Computed properties of Sb4SiSe2S6 (R3m)

Sb4SiSe2S6 was derived from V4SiSe8 (F-43m; itself a constructed crystal) by replacing V by Sb, then replacing 75% of the Se by S in an ordered pattern.

How was it computed?
Structure relaxed by HSE06 in the program VASP. Relaxed separately: r2SCAN (VASP) and the machine-learned potential MACE-MPA-0.

Computing times, on virtual CPUs of a shared Intel Xeon server
Method | k-points | One run
HSE06 (VASP) | 2×2×2 | 4.7 min on 2 CPUs
r2SCAN (VASP) | 4×4×4 | 2.4 min on 2 CPUs
MS2 (VASP) | 4×4×4 | 4 min on 1 CPU
MN15-L (VASP) | 4×4×4 | 23 min on 2 CPUs
TPSSh (VASP) | 2×2×2 | 3.5 min on 2 CPUs
MACE-MPA-0 | n/a | under 1 s on 1 CPU
One run is the wall time to compute the 13-atom cell from scratch, at fixed geometry with those k-points, plus any analysis of its bands, orbitals and charges, which differs between methods. Semilocal runs correct the energies, forces and stresses of HSE06 (VASP) for a coarse k-mesh, and a single run's time leaves them out.

Spin-orbit coupling is left out of the properties listed below, though the crystal holds Sb. The formation energy's elemental references include the S8 molecule. Optical values are for the mean permittivity over polarisations, from direct transitions, broadened by 0.1 eV or more, and lack excitons, local fields and phonons. They have a k-mesh of their own (6×6×6), which can leave them a few per cent off. For HSE06 they come from its own bands, often on a coarser mesh. The onset of absorption is not the band gap. In tests on known crystals, it was typically 23% too low in PBEsol and 8% too low in r2SCAN, but 9% too high with the hybrid HSE06. The HSE06 k-mesh is coarse, which can put its gap about 0.05 eV off.

Where are the atoms?
The crystal is trigonal (R3m). Its primitive cell in extended XYZ format, in Å:
13
Lattice="-0.0191 5.5651 5.5651 5.5651 -0.0191 5.5651 5.5651 5.5651 -0.0191" pbc="T T T"
Si 0.103 0.103 0.103
Sb 4.208 6.874 4.208
Sb 4.208 4.208 6.874
Sb 6.825 6.825 6.825
Sb 6.874 4.208 4.208
S 6.839 9.937 6.839
S 6.839 6.839 9.937
S 9.937 6.839 6.839
S 6.807 4.281 6.807
S 6.807 6.807 4.281
S 4.281 6.807 6.807
Se 9.886 9.886 9.886
Se 4.164 4.164 4.164

What does the calculation predict?
Method | Band gap (eV) | Formation energy (eV/atom) | Volume per atom (Å³) | Onset of strong absorption (10 per μm), in eV
HSE06 | 1.41 | −0.298 | 26.65 | 2.34
r2SCAN | 1.04 | −0.354 | 26.76 | 1.95
MACE-MPA-0 | n/a | −0.285 | 27.74 | n/a

In HSE06 the gap is indirect; the valence edge is mainly S p, Se p and Sb s; the conduction edge is mainly Sb p.

What is known of its stability?
At 0 K, PBEsol in the program VASP finds no imaginary vibration at the zone centre, though MACE-MPA-0 finds it unstable against strain.